Relaxed structures: Fm-3m BaF2(110) on Fm-3m CaO(100)

4 cells of BaF2(110) on 9 of CaO(100), with [1-11] along [011]; the film is strained by +1.2% and −4.6% in the plane and +1.7% along its normal. The learned potential PET-MAD placed the film on the substrate, for up to three pairs of terminations. DFT then relaxed up to 6 Å on each side of the interface, with the rest of the substrate held and the rest of the film rigid, and the same atoms of each slab alone.

The interface (36 Ba, 72 Ca, 72 F and 72 O atoms), relaxed in r2SCAN+rVV10:
252
Lattice="-10.1675 0 0 -3.3892 -10.1675 0 0 0 50.4" pbc="T T F"
Ca -11.861 -8.476 6.632
Ca -8.472 -8.476 6.632
Ca -5.083 -8.476 6.632
Ca -11.861 -5.087 6.632
Ca -8.472 -5.087 6.632
Ca -5.083 -5.087 6.632
Ca -8.472 -1.698 6.632
Ca -5.083 -1.698 6.632
Ca -1.694 -1.698 6.632
O -10.168 -6.781 6.663
O -6.779 -6.781 6.663
O -3.39 -6.781 6.663
O -10.168 -3.392 6.663
O -6.779 -3.392 6.663
O -3.39 -3.392 6.663
O -6.779 -0.003 6.663
O -3.39 -0.003 6.663
O -0.001 -0.003 6.663
O -11.863 -8.473 9.008
O -8.474 -8.473 9.008
O -5.085 -8.473 9.008
Ca -10.167 -6.779 8.998
Ca -6.778 -6.779 8.998
Ca -3.389 -6.779 8.998
O -8.474 -5.084 9.008
O -5.085 -5.084 9.008
O -1.695 -5.084 9.008
Ca -10.167 -3.39 8.998
Ca -6.778 -3.39 8.998
Ca -3.389 -3.39 8.998
O -8.474 -1.695 9.008
O -5.085 -1.695 9.008
O -1.695 -1.695 9.008
Ca -10.167 -0.001 8.998
Ca -6.778 -0.001 8.998
Ca -3.389 -0.001 8.998
Ca -11.862 -8.473 11.39
Ca -8.473 -8.473 11.39
Ca -5.084 -8.473 11.39
O -10.168 -6.778 11.39
O -6.778 -6.778 11.39
O -3.389 -6.778 11.39
Ca -8.473 -5.084 11.39
Ca -5.084 -5.084 11.39
Ca -1.695 -5.084 11.39
O -10.168 -3.389 11.39
O -6.778 -3.389 11.39
O -3.389 -3.389 11.39
Ca -8.473 -1.695 11.39
Ca -5.084 -1.695 11.39
Ca -1.695 -1.695 11.39
O -6.778 0 11.39
O -3.389 0 11.39
O 0 0 11.39
O -11.862 -8.473 13.786
O -8.473 -8.473 13.786
O -5.084 -8.473 13.786
Ca -10.168 -6.778 13.786
Ca -6.778 -6.778 13.786
Ca -3.389 -6.778 13.786
O -8.473 -5.084 13.786
O -5.084 -5.084 13.786
O -1.695 -5.084 13.786
Ca -10.168 -3.389 13.786
Ca -6.778 -3.389 13.786
Ca -3.389 -3.389 13.786
O -8.473 -1.695 13.786
O -5.084 -1.695 13.786
O -1.695 -1.695 13.786
Ca -6.778 0 13.786
Ca -3.389 0 13.786
Ca 0 0 13.786
Ca -11.862 -8.473 16.183
Ca -8.473 -8.473 16.183
Ca -5.084 -8.473 16.183
O -10.168 -6.778 16.183
O -6.778 -6.778 16.183
O -3.389 -6.778 16.183
Ca -8.473 -5.084 16.183
Ca -5.084 -5.084 16.183
Ca -1.695 -5.084 16.183
O -10.168 -3.389 16.183
O -6.778 -3.389 16.183
O -3.389 -3.389 16.183
Ca -8.473 -1.695 16.183
Ca -5.084 -1.695 16.183
Ca -1.695 -1.695 16.183
O -6.778 0 16.183
O -3.389 0 16.183
O 0 0 16.183
O -11.862 -8.473 18.579
O -8.473 -8.473 18.579
O -5.084 -8.473 18.579
Ca -10.168 -6.778 18.579
Ca -6.778 -6.778 18.579
Ca -3.389 -6.778 18.579
O -8.473 -5.084 18.579
O -5.084 -5.084 18.579
O -1.695 -5.084 18.579
Ca -10.168 -3.389 18.579
Ca -6.778 -3.389 18.579
Ca -3.389 -3.389 18.579
O -8.473 -1.695 18.579
O -5.084 -1.695 18.579
O -1.695 -1.695 18.579
Ca -6.778 0 18.579
Ca -3.389 0 18.579
Ca 0 0 18.579
Ca -5.083 -8.479 20.936
Ca -5.082 -1.696 20.935
O -10.148 -10.142 20.964
Ca -11.863 -8.489 20.98
Ca -8.472 -8.451 20.979
O -10.181 -6.801 20.991
O -6.77 -6.765 20.966
O -3.388 -6.769 20.988
Ca -11.858 -5.082 20.97
Ca -8.481 -5.096 20.965
Ca -5.081 -5.077 20.971
O -10.156 -3.369 20.983
O -6.783 -3.401 20.991
O -3.396 -3.397 20.97
Ca -8.468 -1.673 20.978
Ca -1.698 -1.709 20.977
O -3.389 0 20.989
O -0.017 -0.024 20.967
O -5.089 -8.469 23.184
O -5.091 -1.691 23.18
Ca -3.482 -10.153 23.346
O -11.898 -8.55 23.333
Ca -6.735 -6.773 23.301
Ca -3.359 -6.824 23.327
O -8.487 -5.106 23.253
O -1.686 -5.056 23.26
Ca -10.088 -3.423 23.319
Ca -3.436 -3.367 23.342
O -8.432 -1.619 23.337
Ca -6.676 -0.009 23.307
Ca -3.389 -0.001 23.349
O -8.433 -8.411 23.425
Ca -10.261 -6.761 23.414
Ca -6.816 -3.352 23.353
O -1.711 -1.757 23.423
O -5.076 -5.085 23.459
F -10.856 -7.516 25.947
F -4.12 -2.658 25.901
F -5.857 -0.003 25.914
F -0.721 -0.005 25.86
F -5.818 -7.55 26.033
F -9.23 -2.551 26.11
Ba -8.375 -0.015 26.135
Ba -8.355 -7.683 26.194
F -7.512 -5.191 26.2
Ba -4.981 -5.105 26.222
Ba -1.588 -2.516 26.183
F -2.451 -4.974 26.267
F -12.521 -8.911 28.241
Ba -4.96 -8.89 28.19
Ba -11.731 -6.345 28.236
Ba -8.367 -3.842 28.248
Ba -4.979 -1.306 28.174
F -7.566 -8.962 28.281
F -9.148 -6.396 28.343
F -4.172 -6.406 28.347
F -10.949 -3.801 28.348
F -5.755 -3.788 28.331
F -7.568 -1.264 28.262
F -2.375 -1.242 28.263
F -4.179 -10.16 30.454
Ba -8.353 -7.654 30.515
F -5.752 -7.66 30.468
F -10.961 -7.649 30.497
F -7.565 -5.105 30.503
Ba -4.963 -5.097 30.518
F -2.36 -5.092 30.501
F -9.137 -2.545 30.502
F -4.18 -2.534 30.46
Ba -1.579 -2.544 30.512
Ba -8.352 -0.013 30.501
F -5.748 -0.04 30.453
F -12.538 -8.913 32.711
F -7.558 -8.906 32.712
Ba -4.964 -8.91 32.712
Ba -11.743 -6.368 32.712
F -9.148 -6.371 32.711
F -4.169 -6.364 32.712
F -10.948 -3.822 32.712
Ba -8.354 -3.826 32.712
F -5.759 -3.829 32.711
F -7.558 -1.28 32.712
Ba -4.964 -1.284 32.712
F -2.37 -1.287 32.711
F -10.948 -7.635 34.925
Ba -8.354 -7.639 34.925
F -5.759 -7.642 34.924
F -7.558 -5.093 34.925
Ba -4.964 -5.097 34.925
F -2.37 -5.1 34.924
F -9.148 -2.558 34.924
F -4.169 -2.551 34.925
Ba -1.575 -2.555 34.925
Ba -8.354 -0.013 34.925
F -5.759 -0.017 34.924
F -0.78 -0.009 34.925
F -12.538 -8.913 37.137
F -7.558 -8.906 37.138
Ba -4.964 -8.91 37.138
Ba -11.743 -6.368 37.138
F -9.148 -6.371 37.137
F -4.169 -6.364 37.138
F -10.948 -3.822 37.138
Ba -8.354 -3.826 37.138
F -5.759 -3.829 37.137
F -7.558 -1.28 37.138
Ba -4.964 -1.284 37.138
F -2.37 -1.287 37.137
Ba -8.355 -7.64 39.341
Ba -4.966 -5.098 39.341
Ba -1.577 -2.556 39.341
Ba -8.355 -0.014 39.341
F -10.962 -7.632 39.371
F -5.747 -7.647 39.371
F -7.573 -5.09 39.371
F -2.358 -5.105 39.371
F -9.136 -2.563 39.371
F -4.183 -2.548 39.371
F -5.747 -0.021 39.371
F -0.794 -0.006 39.371
F -12.532 -8.927 41.567
F -7.571 -8.893 41.568
Ba -4.969 -8.912 41.644
Ba -11.747 -6.37 41.644
F -9.143 -6.385 41.567
F -4.182 -6.351 41.568
F -10.96 -3.809 41.568
Ba -8.358 -3.828 41.644
F -5.753 -3.843 41.567
F -7.571 -1.268 41.568
Ba -4.969 -1.286 41.644
F -2.364 -1.301 41.567
Ba -8.356 -7.64 43.67
Ba -4.967 -5.098 43.67
Ba -1.578 -2.557 43.67
Ba -8.356 -0.015 43.67
F -9.187 -10.086 43.757
F -10.915 -7.731 43.756
F -5.798 -7.545 43.757
F -7.525 -5.189 43.756
F -2.409 -5.003 43.757
F -4.136 -2.647 43.756
F -9.187 -2.461 43.757
F -0.747 -0.105 43.756

The strained slab of Fm-3m BaF2(110) alone (36 Ba and 72 F atoms), relaxed in r2SCAN+rVV10:
108
Lattice="-10.1675 0 0 -3.3892 -10.1675 0 0 0 30.72" pbc="T T F"
F -9.187 -10.082 6.528
F -10.911 -7.726 6.527
F -5.798 -7.541 6.526
F -7.524 -5.184 6.534
F -2.407 -4.999 6.527
F -4.135 -2.644 6.528
F -9.187 -2.457 6.526
F -0.745 -0.102 6.528
Ba -8.355 -7.637 6.615
Ba -4.965 -5.095 6.614
Ba -1.578 -2.553 6.613
Ba -8.355 -0.011 6.613
Ba -4.967 -8.908 8.64
Ba -11.745 -6.366 8.639
Ba -8.357 -3.823 8.638
Ba -4.967 -1.283 8.642
F -12.531 -8.922 8.717
F -7.569 -8.891 8.717
F -9.142 -6.382 8.719
F -4.18 -6.351 8.717
F -10.959 -3.808 8.717
F -5.751 -3.838 8.719
F -7.57 -1.266 8.717
F -2.363 -1.297 8.718
F -10.961 -7.629 10.916
Ba -8.354 -7.637 10.946
F -5.746 -7.644 10.916
F -7.571 -5.087 10.916
Ba -4.966 -5.095 10.946
F -2.357 -5.101 10.917
F -9.135 -2.56 10.916
Ba -1.576 -2.553 10.946
F -4.182 -2.545 10.917
Ba -8.355 -0.011 10.946
F -5.746 -0.017 10.917
F -0.793 -0.003 10.916
F -12.537 -8.91 13.148
F -7.557 -8.903 13.148
Ba -4.963 -8.907 13.148
Ba -11.742 -6.365 13.148
F -9.147 -6.368 13.148
F -4.168 -6.361 13.148
F -10.947 -3.819 13.148
Ba -8.352 -3.823 13.148
F -5.758 -3.826 13.148
F -7.557 -1.277 13.148
Ba -4.963 -1.281 13.148
F -2.369 -1.284 13.148
F -10.947 -7.632 15.362
Ba -8.352 -7.636 15.362
F -5.758 -7.639 15.361
F -7.557 -5.09 15.362
Ba -4.963 -5.094 15.362
F -2.369 -5.097 15.361
F -9.147 -2.555 15.361
Ba -1.574 -2.552 15.362
F -4.168 -2.548 15.362
Ba -8.352 -0.01 15.362
F -5.758 -0.013 15.361
F -0.779 -0.006 15.362
F -12.537 -8.91 17.574
F -7.557 -8.903 17.575
Ba -4.963 -8.907 17.575
Ba -11.742 -6.365 17.575
F -9.147 -6.368 17.574
F -4.168 -6.361 17.575
F -10.947 -3.819 17.575
Ba -8.352 -3.823 17.575
F -5.758 -3.826 17.574
F -7.557 -1.277 17.575
Ba -4.963 -1.281 17.575
F -2.369 -1.284 17.574
F -10.961 -7.629 19.808
Ba -8.354 -7.636 19.778
F -5.746 -7.643 19.808
F -7.572 -5.087 19.808
Ba -4.965 -5.095 19.778
F -2.357 -5.101 19.808
F -9.135 -2.56 19.808
Ba -1.576 -2.553 19.778
F -4.182 -2.545 19.808
Ba -8.354 -0.011 19.778
F -5.746 -0.018 19.808
F -0.793 -0.003 19.808
F -12.531 -8.923 22.004
F -7.57 -8.89 22.005
F -9.142 -6.382 22.004
F -4.181 -6.348 22.005
F -10.959 -3.806 22.005
F -5.753 -3.84 22.004
F -7.57 -1.264 22.005
F -2.363 -1.298 22.004
Ba -4.968 -8.908 22.081
Ba -11.746 -6.366 22.081
Ba -8.357 -3.825 22.081
Ba -4.968 -1.283 22.081
Ba -8.355 -7.637 24.107
Ba -4.966 -5.095 24.107
Ba -1.577 -2.554 24.107
Ba -8.355 -0.012 24.107
F -9.186 -10.083 24.194
F -10.914 -7.728 24.193
F -5.797 -7.541 24.194
F -7.524 -5.186 24.193
F -2.408 -5 24.194
F -4.135 -2.644 24.193
F -9.186 -2.458 24.194
F -0.746 -0.102 24.193
